Relaxed surfaces of Ga2TiO5 (Cmcm)

Miller indices refer to the conventional cell with roughly a = 3.6 Å, b = 9.7 Å, c = 9.9 Å. A slab's termination, or an adsorbate's site, needn't be the most stable one. Unless it was free, the lattice is the bulk crystal's, which may come from another functional.

A (011) slab (12 Ga, 30 O and 6 Ti atoms), relaxed in r2SCAN:
48
Lattice="3.6176 0 0 0 14.0064 0 0 0 25.1936" pbc="T T F"
O 0 0.169 7.445
O 1.809 12.454 7.726
O 1.809 2.428 7.795
Ti 1.809 0.65 7.913
Ga 0 12.092 7.914
O 0 10.192 8.227
Ga 1.809 3.943 8.797
O 1.809 5.925 8.803
O 0 4.19 9.241
Ga 0 6.264 9.436
O 1.809 0.394 9.726
Ti 0 9.924 9.935
O 0 12.194 9.886
O 0 8.036 10.139
Ga 1.809 12.48 10.347
O 1.809 10.465 10.497
O 1.809 3.401 10.87
O 0 5.755 11.33
Ga 1.809 1.216 11.422
Ti 0 3.903 11.351
O 0 1.739 11.677
O 1.809 13.314 12.012
Ga 0 7.549 12.061
O 0 9.513 12.472
O 1.809 7.656 12.722
Ga 1.809 9.621 13.133
O 0 3.855 13.182
O 1.809 1.424 13.517
Ga 0 1.947 13.772
Ti 1.809 13.267 13.842
O 1.809 11.414 13.864
O 0 13.768 14.324
O 0 6.704 14.697
Ga 0 4.69 14.847
O 1.809 9.134 15.054
O 1.809 4.976 15.307
Ti 1.809 7.245 15.259
O 0 2.769 15.468
Ga 1.809 10.905 15.758
O 1.809 12.979 15.952
O 0 11.244 16.391
Ga 0 13.226 16.397
O 1.809 6.978 16.967
Ti 0 2.513 17.28
Ga 1.809 5.077 17.28
O 0 0.735 17.398
O 0 4.715 17.468
O 1.809 2.994 17.749

A (110) slab (32 Ga, 80 O and 16 Ti atoms), relaxed in r2SCAN:
128
Lattice="9.9994 0 0 0 10.4537 0 0 0 26.97" pbc="T T F"
O 4.123 3.665 7.256
O 4.268 8.729 7.276
O 0.826 3.926 7.462
O 0.763 9.125 7.467
O 7.712 3.418 7.559
O 7.511 8.545 7.589
Ti 2.409 2.908 7.864
O 0.929 6.795 7.902
Ga 5.774 7.746 7.911
Ti 2.49 7.974 7.89
O 1.015 1.592 8.021
Ga 9.353 2.572 8.017
Ga 9.326 7.818 7.985
Ga 5.23 2.329 8.065
O 3.59 1.341 8.167
O 5.986 5.942 8.217
O 6.047 0.685 8.276
O 3.351 6.5 8.327
O 8.708 0.799 8.468
O 8.655 6.053 8.493
Ti 7.435 4.712 8.82
Ga 4.358 5.029 8.767
Ga 0.427 5.234 8.769
Ga 4.332 10.16 8.756
Ga 0.486 10.42 8.754
Ti 7.446 10.004 8.924
O 2.695 9.151 9.309
O 5.667 3.588 9.365
O 2.696 3.842 9.369
O 5.683 8.838 9.441
O 9.201 3.686 9.533
O 9.112 8.885 9.525
O 0.856 0.061 10.606
O 0.909 5.319 10.595
O 4.246 0.127 10.766
O 7.311 4.875 10.827
O 4.28 5.333 10.757
O 7.322 10.158 10.838
Ti 2.557 4.12 11.248
Ti 2.562 9.366 11.228
Ga 9.566 3.695 11.334
Ga 5.64 3.856 11.306
Ga 9.565 8.927 11.319
Ga 5.62 9.07 11.335
O 1.271 8.087 11.617
O 1.271 2.857 11.666
O 3.907 2.981 11.745
O 3.89 8.2 11.736
O 8.905 2.027 11.876
O 6.27 2.155 11.919
O 8.903 7.25 11.857
O 6.269 7.375 11.927
Ga 0.644 1.138 12.23
Ga 4.539 1.283 12.221
Ga 0.654 6.384 12.211
Ga 4.54 6.502 12.214
Ti 7.538 0.881 12.319
Ti 7.542 6.085 12.289
O 2.329 0.152 12.67
O 9.312 4.888 12.722
O 2.355 5.393 12.662
O 9.295 10.101 12.737
O 5.814 4.959 12.861
O 5.814 10.181 12.859
O 4.181 1.293 14.058
O 4.18 6.525 14.06
O 0.683 1.365 14.196
O 7.666 6.101 14.249
O 0.699 6.605 14.182
O 7.64 0.86 14.257
Ti 2.453 0.168 14.629
Ti 2.457 5.372 14.6
Ga 5.455 4.97 14.698
Ga 9.351 5.115 14.689
Ga 5.455 10.204 14.705
Ga 9.341 10.323 14.708
O 3.724 4.097 15
O 1.089 4.226 15.043
O 3.725 9.331 14.992
O 1.092 9.456 15.062
O 6.087 3.272 15.174
O 6.104 8.507 15.183
O 8.723 3.396 15.253
O 8.723 8.62 15.302
Ga 4.355 2.396 15.613
Ga 0.429 2.558 15.585
Ga 4.375 7.636 15.584
Ga 0.43 7.78 15.599
Ti 7.437 2.133 15.671
Ti 7.433 7.341 15.69
O 2.683 1.378 16.092
O 2.672 6.548 16.081
O 5.714 0.92 16.162
O 5.748 6.125 16.152
O 9.085 0.933 16.324
O 9.139 6.192 16.313
O 0.794 2.566 17.386
O 0.882 7.821 17.394
O 4.312 7.869 17.478
O 7.299 2.41 17.55
O 4.327 2.665 17.554
O 7.299 7.555 17.61
Ti 2.548 6.702 17.994
Ga 9.567 1.018 18.149
Ti 2.559 1.541 18.099
Ga 5.637 1.224 18.152
Ga 9.509 6.286 18.165
Ga 5.663 6.547 18.163
O 1.339 0.2 18.426
O 1.286 5.453 18.451
O 3.948 5.567 18.643
O 6.643 10.206 18.591
O 4.008 0.311 18.702
O 6.404 4.911 18.751
Ga 0.641 3.681 18.902
Ga 4.764 3.923 18.854
O 8.98 4.661 18.897
Ga 0.668 8.889 18.934
Ti 7.505 8.733 19.029
Ga 4.221 8.96 19.008
O 9.065 9.911 19.017
Ti 7.585 3.345 19.055
O 2.483 8.161 19.329
O 2.282 2.835 19.36
O 9.168 2.326 19.456
O 9.232 7.581 19.452
O 5.726 7.977 19.643
O 5.872 2.588 19.662

A (023) slab (16 Ga, 40 O and 8 Ti atoms), relaxed in r2SCAN:
64
Lattice="3.6176 0 0 1.8088 17.7883 0 0 0 25.4377" pbc="T T F"
O 3.618 5.564 7.168
O 3.618 8.97 7.832
O 1.809 11.334 7.913
O 1.809 3.051 7.955
Ga 3.618 3.975 8.036
O 1.809 14.995 8.2
Ga 3.618 6.951 8.318
Ti 1.809 9.61 8.282
O 3.618 17.436 8.545
Ga 1.809 13.058 8.613
Ga 3.618 15.548 8.69
O 1.809 7.394 8.868
Ti 1.809 1.362 9.021
O 3.618 13.352 8.982
O 3.618 1.791 9.413
O 3.618 4.805 9.71
O 1.809 9.731 10.108
O 3.618 15.362 10.623
O 1.809 12.953 10.736
Ga 1.809 7.879 10.84
O 3.618 7.341 10.857
O 1.809 1.179 11.041
Ti 3.618 13.512 11.109
Ti 3.618 5.288 11.369
Ga 3.618 1.641 11.535
Ga 3.618 16.952 11.602
Ga 1.809 10.767 11.679
O 3.618 11.392 11.786
O 1.809 17.327 11.753
O 1.809 5.832 11.86
O 3.618 3.486 11.971
O 1.809 8.956 12.531
O 3.618 13.813 12.906
O 3.618 1.495 13.467
O 3.618 16.937 13.578
O 3.618 5.443 13.684
O 1.809 11.377 13.652
Ga 1.809 5.817 13.836
Ga 3.618 12.003 13.759
Ga 3.618 3.34 13.903
Ti 1.809 17.481 14.068
Ti 1.809 9.257 14.328
O 1.809 3.803 14.397
Ga 3.618 14.89 14.597
O 1.809 15.428 14.581
O 3.618 9.817 14.702
O 1.809 7.407 14.815
O 3.618 13.039 15.329
O 3.618 0.176 15.728
O 3.618 3.19 16.025
Ti 1.809 3.619 16.416
O 1.809 9.417 16.456
O 3.618 15.376 16.57
Ga 1.809 7.222 16.748
Ga 3.618 9.712 16.825
O 1.809 5.333 16.893
Ga 1.809 15.818 17.12
O 3.618 7.775 17.237
Ti 3.618 13.159 17.156
Ga 3.618 1.006 17.402
O 1.809 1.93 17.482
O 3.618 11.436 17.525
O 1.809 13.799 17.606
O 1.809 17.205 18.269

A (001) slab (8 Ga, 20 O and 4 Ti atoms), relaxed in r2SCAN:
32
Lattice="3.6176 0 0 1.8088 4.9039 0 0 0 33.5454" pbc="T T F"
O 1.809 1.783 7.591
Ga 3.618 1.305 7.771
O 1.809 4.427 7.853
Ti 1.809 3.259 9.165
O 3.618 2.531 9.259
O 1.809 4.519 10.543
O 1.809 1.935 11.016
Ga 3.618 1.392 11.241
Ga 1.809 3.579 12.292
O 3.618 3.043 12.523
O 3.618 0.457 12.958
Ti 3.618 1.756 14.284
O 1.809 2.443 14.285
O 3.618 0.454 15.588
O 3.618 3.021 16.024
Ga 1.809 3.557 16.188
Ga 3.618 1.347 17.358
O 1.809 1.883 17.522
O 1.809 4.45 17.957
O 3.618 2.461 19.26
Ti 1.809 3.148 19.262
O 1.809 4.447 20.588
O 1.809 1.861 21.023
Ga 3.618 1.325 21.253
Ga 1.809 3.512 22.304
O 3.618 2.969 22.53
O 3.618 0.385 23.003
O 1.809 2.373 24.286
Ti 3.618 1.645 24.381
O 3.618 0.477 25.692
Ga 1.809 3.599 25.774
O 3.618 3.121 25.955

A (010) slab (12 Ga, 30 O and 6 Ti atoms), relaxed in r2SCAN:
48
Lattice="3.6176 0 0 0 9.9994 0 0 0 28.5123" pbc="T T F"
O 0 1.098 7.356
O 0 3.902 7.356
Ti 0 2.5 8.424
Ga 0 5.444 8.371
Ga 0 9.555 8.371
O 1.809 5.927 8.547
O 1.809 9.072 8.547
O 1.809 2.5 9.367
O 0 7.5 9.384
O 0 0.678 9.968
O 0 4.322 9.968
Ti 1.809 7.5 9.998
Ga 1.809 0.738 10.521
Ga 1.809 4.262 10.521
O 1.809 6.122 11.268
O 1.809 8.877 11.268
O 1.809 1.222 12.323
O 1.809 3.778 12.323
Ga 1.809 5.582 13.086
Ga 1.809 9.417 13.086
Ti 1.809 2.5 13.682
O 0 5.749 13.654
O 0 9.25 13.654
O 1.809 7.5 14.145
O 0 2.5 14.367
Ti 0 7.5 14.83
O 1.809 0.749 14.858
O 1.809 4.25 14.858
Ga 0 0.582 15.426
Ga 0 4.417 15.426
O 0 6.221 16.19
O 0 8.778 16.19
O 0 1.122 17.244
O 0 3.877 17.244
Ga 0 5.737 17.992
Ga 0 9.262 17.992
Ti 0 2.5 18.514
O 1.809 5.677 18.544
O 1.809 9.322 18.544
O 1.809 2.5 19.128
O 0 7.5 19.145
O 0 0.927 19.965
O 0 4.073 19.965
Ga 1.809 0.444 20.141
Ga 1.809 4.556 20.141
Ti 1.809 7.5 20.088
O 1.809 6.097 21.156
O 1.809 8.902 21.156

A (101) slab (28 Ga, 70 O and 14 Ti atoms), relaxed in r2SCAN:
112
Lattice="9.8078 0 0 0 10.6336 0 0 0 26.2139" pbc="T T F"
O 4.344 4.23 7.117
O 0.56 9.546 7.117
O 1.642 4.27 7.663
O 3.262 9.586 7.663
Ga 5.886 4.297 7.879
Ga 8.826 9.614 7.879
Ti 2.993 3.186 7.985
Ti 1.911 8.503 7.985
O 4.616 1.751 8.146
O 0.288 7.068 8.146
O 7.151 3.004 8.17
O 7.561 8.321 8.17
O 2.04 1.537 8.595
O 2.864 6.854 8.595
Ga 3.577 0.332 8.845
Ga 6.292 1.326 8.766
Ga 1.327 5.649 8.845
Ga 8.42 6.643 8.766
O 7.975 0.258 8.857
O 6.737 5.574 8.857
O 9.291 4.953 9.249
O 5.421 10.27 9.249
O 3.159 3.643 9.707
Ti 8.2 3.626 9.722
Ti 6.512 8.943 9.722
O 1.745 8.959 9.707
O 9.41 2.391 10.189
O 5.302 7.708 10.189
Ga 1.378 1.644 10.334
Ga 3.526 6.96 10.334
O 6.834 1.93 10.472
O 7.878 7.247 10.472
O 3.033 0.405 10.745
O 1.871 5.722 10.745
Ga 8.389 0.726 10.79
Ga 6.323 6.043 10.79
O 0.349 0.155 11.037
O 4.555 5.472 11.037
O 7.419 4.403 11.263
O 7.293 9.72 11.263
Ti 3.237 4.184 11.408
Ti 1.667 9.501 11.408
O 1.946 2.526 11.918
O 2.958 7.842 11.918
O 4.437 2.936 12.025
O 0.466 8.253 12.025
Ga 6.157 2.297 12.149
Ga 8.555 7.614 12.149
Ga 3.489 1.22 12.475
Ga 1.415 6.537 12.475
O 7.899 1.061 12.64
O 6.812 6.378 12.64
O 5.308 0.705 12.762
O 9.403 6.022 12.762
O 2.381 4.812 13.107
Ti 8.032 4.812 13.107
O 2.523 10.129 13.107
Ti 6.68 10.129 13.107
O 9.403 3.602 13.452
O 5.308 8.919 13.452
O 6.812 3.246 13.574
O 7.899 8.563 13.574
Ga 1.415 3.087 13.739
Ga 3.489 8.404 13.739
Ga 8.555 2.011 14.065
Ga 6.157 7.327 14.065
O 0.466 1.372 14.189
O 4.437 6.689 14.189
O 2.958 1.782 14.296
O 1.946 7.099 14.296
Ti 1.667 0.123 14.806
Ti 3.237 5.44 14.806
O 7.419 5.221 14.951
O 7.293 10.538 14.951
O 4.555 4.152 15.177
O 0.349 9.469 15.177
Ga 6.323 3.582 15.424
Ga 8.389 8.899 15.424
O 1.871 3.903 15.469
O 3.033 9.219 15.469
O 7.878 2.377 15.742
O 6.834 7.694 15.742
Ga 3.526 2.664 15.88
Ga 1.378 7.981 15.88
O 5.302 1.916 16.025
O 9.41 7.233 16.025
O 1.745 0.665 16.507
Ti 6.512 0.682 16.492
O 3.159 5.982 16.507
Ti 8.2 5.998 16.492
O 9.291 4.671 16.965
O 5.421 9.988 16.965
Ga 8.42 2.982 17.448
Ga 1.327 3.975 17.368
O 6.737 4.05 17.357
Ga 6.292 8.298 17.448
Ga 3.577 9.292 17.368
O 7.975 9.367 17.357
O 2.864 2.77 17.619
O 2.04 8.087 17.619
O 7.561 1.304 18.044
O 7.151 6.62 18.044
O 0.288 2.556 18.068
O 4.616 7.873 18.068
Ti 1.911 1.121 18.229
Ti 2.993 6.438 18.229
Ga 8.826 0.011 18.335
Ga 5.886 5.327 18.335
O 3.262 0.038 18.551
O 1.642 5.355 18.551
O 0.56 0.078 19.097
O 4.344 5.395 19.097

A (113) slab (20 Ga, 50 O and 10 Ti atoms), relaxed in r2SCAN with the first 30 atoms held:
80
Lattice="5.2269 0 0 -1.4712 14.2711 0 0 0 26.5875" pbc="T T F"
Ti -0.389 11.611 11.086
O 0.422 6.064 11.367
Ga 3.962 6.935 11.366
O 4.397 1.802 11.871
O 2.397 8.277 11.909
O 3.649 13.149 12.026
O 1.668 3.44 12.103
O 3.558 10.572 12.106
O 1.578 0.863 12.183
O 2.83 5.735 12.3
O 0.83 12.211 12.338
Ga 1.265 7.077 12.843
O -0.422 7.948 12.842
Ti 0.389 2.401 13.123
Ga 2.517 12.194 13.209
Ga -0.013 13.668 13.378
Ti 3.586 9.19 13.464
O 4.397 3.642 13.745
Ga 2.71 4.514 13.744
O 1.674 13.651 14.249
O 1.145 5.856 14.287
O 2.397 10.728 14.404
O 0.417 1.019 14.481
O 2.307 8.151 14.484
O -1.145 12.713 14.561
O 1.578 3.313 14.678
O -0.422 9.789 14.716
Ga 0.013 4.656 15.221
O 3.553 5.527 15.22
Ti 2.892 14.251 15.501
O -0.012 2.966 7.322
O 2.229 0.811 7.431
O -0.425 10.367 7.505
O 3.66 5.705 7.554
O 2.45 12.767 7.762
Ga 1.354 2.256 8.209
Ga 3.821 11.712 8.22
Ga 4.173 4.05 8.315
Ti 3.083 7.06 8.557
Ti 1.239 13.824 8.564
O 1.839 8.521 8.78
Ga 0.172 9.345 8.842
O 2.732 3.248 9.315
O -0.184 12.732 9.431
O 0.213 4.284 9.649
O 4.334 7.984 9.622
O 1.164 1.277 9.785
O 3.394 10.862 9.796
O 2.717 6.04 9.925
O 3.634 0.33 9.958
Ga 2.409 9.53 10.515
O 0.678 10.204 10.477
Ti 1.503 4.755 10.696
Ga 0.021 0.394 10.902
Ga 2.691 1.797 10.876
Ga 1.284 9.794 15.711
Ga 3.954 11.197 15.686
Ti 2.472 6.836 15.891
O 3.297 1.387 16.11
Ga 1.566 2.061 16.072
O 0.341 11.261 16.629
O 1.258 5.551 16.663
O 0.581 0.729 16.792
O 2.811 10.314 16.802
O 3.762 7.307 16.938
O -0.359 3.607 16.965
O 2.688 13.13 17.156
O 1.243 8.343 17.272
Ga 3.803 2.246 17.745
O 2.136 3.07 17.808
Ti 0.892 4.531 18.031
Ti 1.265 12.038 18.024
Ga -0.198 7.541 18.272
Ga 2.621 9.335 18.378
Ga -1.317 14.15 18.367
O 0.054 13.095 18.825
O 0.315 5.885 19.034
O 4.4 1.224 19.083
O 1.746 10.78 19.157
O 3.987 8.625 19.265

A (025) slab (24 Ga, 60 O and 12 Ti atoms), relaxed in r2SCAN:
96
Lattice="3.6176 0 0 1.8088 26.4801 0 0 0 27.6573" pbc="T T F"
O 3.618 8.037 7.15
Ga 3.618 9.72 7.792
O 1.809 10.271 7.848
O 1.809 5.881 7.859
Ti 3.618 6.518 8.063
O 1.809 24.391 8.532
O 3.618 4.479 8.86
O 1.809 12.748 9.102
Ga 1.809 4.291 9.175
O 3.618 0.627 9.27
O 3.618 10.408 9.631
Ga 1.809 0.964 9.682
Ga 1.809 14.436 9.728
O 3.618 14.977 9.716
O 3.618 7.172 9.767
Ti 1.809 11.151 9.825
Ti 1.809 25.068 9.994
O 1.809 2.699 10.268
O 3.618 21.059 10.552
O 3.618 25.803 10.654
O 1.809 5.207 10.895
Ga 3.618 8.661 11.016
O 1.809 9.215 11.023
O 3.618 17.493 10.951
Ga 1.809 21.615 11.004
O 1.809 23.47 11.094
Ga 3.618 5.729 11.153
Ga 3.618 19.274 11.313
O 1.809 15.183 11.498
O 1.809 11.804 11.599
O 1.809 19.62 11.614
Ti 3.618 15.894 11.654
Ti 1.809 3.292 12.129
O 3.618 3.974 12.184
O 3.618 7.173 12.285
O 1.809 25.697 12.696
Ga 3.618 26.169 12.736
O 1.809 1.597 12.763
O 3.618 9.696 12.83
Ga 1.809 10.294 12.835
O 3.618 13.782 12.906
Ga 1.809 13.168 13.004
O 1.809 21.819 12.987
Ga 1.809 23.745 12.975
O 3.618 19.502 13.407
O 3.618 16.387 13.469
O 3.618 24.059 13.58
Ti 1.809 20.122 13.664
Ti 3.618 7.888 13.994
O 1.809 3.951 14.077
O 1.809 11.623 14.188
O 1.809 8.508 14.251
Ga 3.618 4.265 14.683
O 3.618 6.191 14.671
Ga 3.618 14.842 14.653
O 1.809 14.228 14.751
Ga 3.618 17.716 14.823
O 1.809 18.314 14.827
Ga 1.809 1.84 14.921
O 3.618 26.413 14.894
O 3.618 2.313 14.961
O 1.809 20.836 15.372
O 1.809 24.036 15.473
Ti 3.618 24.717 15.528
O 3.618 8.39 16.044
Ti 1.809 12.116 16.004
O 3.618 16.206 16.058
O 3.618 12.827 16.159
Ga 1.809 8.736 16.344
Ga 1.809 22.281 16.504
O 3.618 4.54 16.564
O 3.618 18.794 16.634
Ga 1.809 19.349 16.641
Ga 3.618 6.395 16.654
O 1.809 10.516 16.706
O 3.618 22.803 16.762
O 1.809 2.207 17.003
O 1.809 6.95 17.105
O 3.618 25.311 17.39
Ti 3.618 2.942 17.663
Ti 3.618 16.859 17.832
O 1.809 13.033 17.941
Ga 3.618 13.573 17.929
O 1.809 20.838 17.89
Ga 1.809 0.566 17.975
O 1.809 17.602 18.026
O 3.618 0.903 18.388
Ga 3.618 23.719 18.482
O 3.618 15.262 18.555
O 1.809 23.53 18.797
O 3.618 3.619 19.125
Ti 1.809 21.492 19.595
O 3.618 17.739 19.809
O 3.618 22.129 19.798
Ga 1.809 18.29 19.865
O 1.809 19.973 20.507

A (111) slab (16 Ga, 40 O and 8 Ti atoms), relaxed in r2SCAN:
64
Lattice="5.2269 0 0 1.2519 10.5597 0 0 0 27.0948" pbc="T T F"
O 3.771 0.103 7.021
O 1.667 3.149 7.587
Ti 2.664 1.376 7.666
O 2.235 8.549 7.825
Ga 6.352 9.91 8.034
O 3.856 2.263 8.54
O 1.224 0.752 8.652
Ga 2.792 4.304 8.656
O 1.946 5.983 8.762
Ga 5.545 2.902 8.997
O 4.576 4.605 9.011
Ga 2.71 7.691 9.358
O 4.464 7.133 9.776
O 5.925 9.892 9.839
Ti 5.761 5.769 10.021
O 1.637 3.928 10.098
O 3.329 9.267 10.548
Ti 1.076 0.193 10.669
O 5.308 2.061 10.696
O 1.526 7.351 10.881
Ga 5.09 8.603 10.876
O 2.463 1.284 11.382
Ga 1.576 2.965 11.711
O 5.608 5.373 11.905
O 5.228 0.026 12.203
Ga 4.127 1.746 12.178
O 3.256 3.561 12.293
O 5.15 8.291 12.735
Ga 1.412 6.915 12.846
O 0.39 2.903 13.127
Ti 4.313 4.748 13.181
O 3.102 6.131 13.245
O 2.344 8.443 13.849
Ti 6.36 9.826 13.914
O 3.804 1.111 13.968
Ga 4.035 7.658 14.249
O 5.523 6.283 14.36
O 0.938 0.453 14.802
Ga 5.294 2.268 14.917
O 4.193 3.988 14.891
O 5.065 9.201 15.19
Ga 2.619 1.05 15.384
O 1.731 2.73 15.713
Ga 5.583 5.971 16.218
O 3.92 7.223 16.213
O 4.114 1.954 16.399
Ti 3.119 3.821 16.425
O 2.117 5.307 16.547
O 2.557 0.086 16.997
Ti 4.912 8.805 17.074
O 4.748 4.682 17.256
O 0.982 7.441 17.319
Ga 2.737 6.883 17.737
Ga 3.876 1.112 18.098
O 6.097 9.969 18.084
O 3.5 8.591 18.333
O 2.97 3.262 18.443
Ga 2.654 10.27 18.439
O 0.338 1.751 18.555
Ga 4.321 4.663 19.061
O 3.211 6.025 19.269
Ti 1.53 2.638 19.429
O 2.527 0.865 19.508
O 5.651 3.911 20.074
